Relaxed structures: Pm-3m ScPt(111) on P4/mmm MnPt(110)

3 cells of ScPt(111) on 4 of MnPt(110), with [11-2] along [1-10]; the film is strained by +4.8% and −0.6% in the plane and −1.4% along its normal. The learned potential PET-MAD placed the film on the substrate, for up to three pairs of terminations. DFT then relaxed up to 6 Å on each side of the interface, with the rest of the substrate held and the rest of the film rigid, and the same atoms of each slab alone.

The interface (24 Mn, 45 Pt and 21 Sc atoms), relaxed in r2SCAN+rVV10:
90
Lattice="0 7.9918 0 -7.2976 -3.9959 0 0 0 38.4" pbc="T T F"
Mn -3.649 -1.998 7.418
Pt -5.473 0 7.418
Pt -1.824 0 7.418
Mn -3.649 1.998 7.418
Mn 0 1.998 7.418
Pt -5.473 3.996 7.418
Pt -1.824 3.996 7.418
Mn 0 5.994 7.418
Pt -5.473 -1.998 9.416
Mn -3.649 0 9.416
Mn 0 0 9.416
Pt -5.473 1.998 9.416
Pt -1.824 1.998 9.416
Mn -3.649 3.996 9.416
Mn 0 3.996 9.416
Pt -1.824 5.994 9.416
Mn -3.649 -1.998 11.414
Pt -5.473 0 11.414
Pt -1.824 0 11.414
Mn -3.649 1.998 11.414
Mn 0 1.998 11.414
Pt -5.473 3.996 11.414
Pt -1.824 3.996 11.414
Mn 0 5.994 11.414
Pt -5.481 -1.999 13.409
Mn -7.294 0 13.414
Mn -3.649 -0.003 13.418
Pt -5.465 1.997 13.411
Pt -1.822 1.999 13.408
Mn -7.296 3.993 13.42
Mn -3.653 3.996 13.412
Pt -1.825 5.99 13.411
Mn -3.667 -1.998 15.405
Pt -5.474 -0.004 15.41
Pt -1.827 0.021 15.398
Mn -7.281 1.997 15.404
Pt -5.468 3.993 15.414
Pt -1.827 3.972 15.391
Mn -7.292 -2.004 15.458
Mn -3.65 1.992 15.456
Pt -1.823 5.973 17.298
Pt -5.509 -2.007 17.405
Mn -3.668 -0.068 17.442
Pt -5.439 1.987 17.391
Mn -7.278 3.929 17.436
Mn -3.573 4.021 17.42
Mn -0.077 4.023 17.408
Pt -1.826 2.018 17.459
Pt -1.819 -0.026 19.31
Pt -5.676 0.064 19.324
Pt -5.297 4.04 19.321
Sc -7.185 -2.114 19.776
Sc -3.752 1.881 19.769
Sc -1.789 5.32 19.888
Pt -3.948 -1.096 21.019
Pt -6.983 2.887 21.038
Pt -1.83 3.038 21.306
Sc -6.53 0.365 21.81
Sc -4.392 4.377 21.794
Sc -1.823 0.324 21.937
Pt -1.823 5.66 22.791
Pt -6.676 -2.229 22.86
Pt -4.267 1.775 22.858
Sc -4.232 -0.96 23.686
Sc -6.696 3.041 23.693
Sc -1.81 3.075 23.844
Pt -6.674 0.394 24.652
Pt -1.809 0.394 24.652
Pt -4.241 4.39 24.652
Sc -6.674 -2.27 25.586
Sc -4.241 1.726 25.586
Sc -1.809 5.722 25.586
Pt -4.241 -0.961 26.542
Pt -6.674 3.035 26.542
Pt -1.809 3.035 26.542
Sc -6.671 0.34 27.413
Sc -1.806 0.34 27.413
Sc -4.239 4.336 27.413
Pt -6.674 -2.366 28.358
Pt -4.241 1.63 28.358
Pt -1.809 5.626 28.358
Sc -4.239 -1.021 29.305
Sc -6.672 2.975 29.305
Sc -1.807 2.975 29.305
Pt -6.676 0.313 30.12
Pt -1.811 0.313 30.12
Pt -4.244 4.309 30.12
Sc -6.673 -2.326 30.994
Sc -4.241 1.669 30.994
Sc -1.808 5.665 30.994

The strained slab of Pm-3m ScPt(111) alone (21 Pt and 21 Sc atoms), relaxed in r2SCAN+rVV10:
42
Lattice="0 7.9918 0 -7.2976 -3.9959 0 0 0 25.6" pbc="T T F"
Pt -6.657 0.481 7.044
Pt -1.792 0.481 7.044
Pt -4.225 4.477 7.044
Sc -6.656 -2.239 7.511
Sc -4.223 1.757 7.511
Sc -1.791 5.752 7.511
Pt -4.229 -0.888 8.601
Pt -6.662 3.108 8.601
Pt -1.797 3.108 8.6
Sc -6.67 0.416 9.489
Sc -1.805 0.416 9.489
Sc -4.238 4.412 9.489
Pt -6.694 -2.236 10.359
Pt -4.26 1.759 10.359
Pt -1.828 5.755 10.359
Sc -4.243 -0.937 11.293
Sc -6.675 3.059 11.293
Sc -1.81 3.059 11.293
Pt -6.664 0.348 12.237
Pt -1.799 0.348 12.237
Pt -4.231 4.344 12.237
Sc -6.664 -2.316 13.171
Sc -4.231 1.68 13.171
Sc -1.799 5.676 13.171
Pt -4.231 -1.007 14.127
Pt -6.664 2.989 14.127
Pt -1.799 2.988 14.127
Sc -6.661 0.294 14.998
Sc -1.796 0.294 14.998
Sc -4.229 4.29 14.998
Pt -6.664 -2.412 15.943
Pt -4.231 1.584 15.943
Pt -1.799 5.58 15.943
Sc -4.229 -1.067 16.89
Sc -6.662 2.929 16.89
Sc -1.797 2.929 16.89
Pt -6.666 0.267 17.705
Pt -1.801 0.267 17.705
Pt -4.234 4.262 17.705
Sc -6.663 -2.373 18.579
Sc -4.231 1.623 18.579
Sc -1.798 5.619 18.579

The interface (24 Mn, 45 Pt and 21 Sc atoms), relaxed in r2SCAN+rVV10:
90
Lattice="0 7.9918 0 -7.2976 -3.9959 0 0 0 38.4" pbc="T T F"
Mn -3.649 -1.998 7.549
Pt -5.473 0 7.549
Pt -1.824 0 7.549
Mn -3.649 1.998 7.549
Mn 0 1.998 7.549
Pt -5.473 3.996 7.549
Pt -1.824 3.996 7.549
Mn 0 5.994 7.549
Pt -5.473 -1.998 9.546
Mn -3.649 0 9.546
Mn 0 0 9.546
Pt -5.473 1.998 9.546
Pt -1.824 1.998 9.546
Mn -3.649 3.996 9.546
Mn 0 3.996 9.546
Pt -1.824 5.994 9.546
Mn -3.649 -1.998 11.545
Pt -5.473 0 11.545
Pt -1.824 0 11.545
Mn -3.649 1.998 11.545
Mn 0 1.998 11.545
Pt -5.473 3.996 11.545
Pt -1.824 3.996 11.545
Mn 0 5.994 11.545
Pt -5.473 -1.996 13.539
Pt -5.472 1.994 13.54
Pt -1.825 2.004 13.539
Mn -7.286 3.993 13.537
Mn -3.658 3.994 13.537
Mn -0.003 4.006 13.548
Pt -1.822 6 13.538
Mn -3.643 0.01 13.551
Mn -7.286 -1.988 15.527
Mn -3.657 -1.99 15.524
Pt -5.473 0.032 15.532
Pt -1.792 0.013 15.521
Pt -1.847 4.011 15.52
Mn -7.289 2.013 15.589
Mn -3.651 2.014 15.587
Pt -5.469 3.958 15.551
Pt -5.469 -1.967 17.475
Mn -3.62 -0.018 17.454
Pt -1.819 2.017 17.528
Mn -0.022 3.969 17.472
Pt -1.824 6.012 17.523
Mn -7.293 -3.858 17.609
Mn -3.635 4.129 17.605
Pt -5.467 1.968 17.686
Sc -5.44 -0.5 19.612
Sc -3.474 2.129 19.586
Sc -0.166 6.139 19.556
Pt -2.273 -0.166 19.684
Pt -1.335 3.801 19.722
Pt -5.415 4.161 19.68
Sc -0.337 1.514 20.674
Sc -3.185 5.555 20.705
Sc -5.571 2.001 21.646
Pt -3.158 3.179 22.058
Pt -0.594 7.16 22.081
Pt -5.513 -0.726 22.171
Sc -2.934 0.387 22.596
Sc -0.711 4.321 22.579
Sc -5.401 4.582 22.894
Pt -0.552 1.744 23.707
Pt -2.876 5.772 23.726
Pt -5.036 1.729 24.072
Sc -5.248 -0.971 24.742
Sc -2.816 3.025 24.742
Sc -0.383 7.021 24.742
Pt -2.816 0.361 25.676
Pt -5.248 4.357 25.676
Pt -0.383 4.357 25.676
Sc -5.253 1.661 26.589
Sc -0.388 1.661 26.589
Sc -2.821 5.657 26.589
Pt -5.261 -1.015 27.598
Pt -2.828 2.981 27.598
Pt -0.396 6.977 27.598
Sc -2.825 0.309 28.43
Sc -5.257 4.305 28.43
Sc -0.392 4.305 28.43
Pt -5.257 1.608 29.285
Pt -0.392 1.608 29.285
Pt -2.825 5.604 29.285
Sc -5.257 -1.042 30.428
Sc -2.824 2.953 30.428
Sc -0.392 6.949 30.428
Pt -2.823 0.239 30.89
Pt -5.255 4.235 30.89
Pt -0.39 4.235 30.89

The strained slab of Pm-3m ScPt(111) alone (21 Pt and 21 Sc atoms), relaxed in r2SCAN+rVV10:
42
Lattice="0 7.9918 0 -7.2976 -3.9959 0 0 0 25.6" pbc="T T F"
Sc -5.231 -0.82 6.992
Sc -2.8 3.175 6.993
Sc -0.365 7.171 6.993
Pt -2.803 0.542 7.905
Pt -5.235 4.538 7.905
Pt -0.369 4.538 7.905
Sc -5.244 1.858 8.719
Sc -0.378 1.858 8.718
Sc -2.811 5.854 8.718
Pt -5.239 -0.803 9.607
Pt -2.807 3.194 9.607
Pt -0.377 7.189 9.607
Sc -2.813 0.459 10.595
Sc -5.246 4.455 10.596
Sc -0.381 4.455 10.595
Pt -5.272 1.735 11.499
Pt -0.408 1.736 11.498
Pt -2.84 5.731 11.498
Sc -5.229 -0.947 12.429
Sc -2.797 3.049 12.429
Sc -0.364 7.045 12.429
Pt -2.797 0.385 13.363
Pt -5.229 4.381 13.363
Pt -0.364 4.381 13.363
Sc -5.235 1.685 14.276
Sc -0.369 1.685 14.276
Sc -2.802 5.681 14.276
Pt -5.242 -0.991 15.285
Pt -2.809 3.005 15.285
Pt -0.377 7.001 15.285
Sc -2.806 0.333 16.117
Sc -5.239 4.329 16.117
Sc -0.373 4.329 16.117
Pt -5.238 1.632 16.972
Pt -0.373 1.632 16.972
Pt -2.806 5.628 16.972
Sc -5.238 -1.018 18.115
Sc -2.805 2.978 18.115
Sc -0.373 6.973 18.115
Pt -2.804 0.263 18.576
Pt -5.237 4.259 18.576
Pt -0.372 4.259 18.576
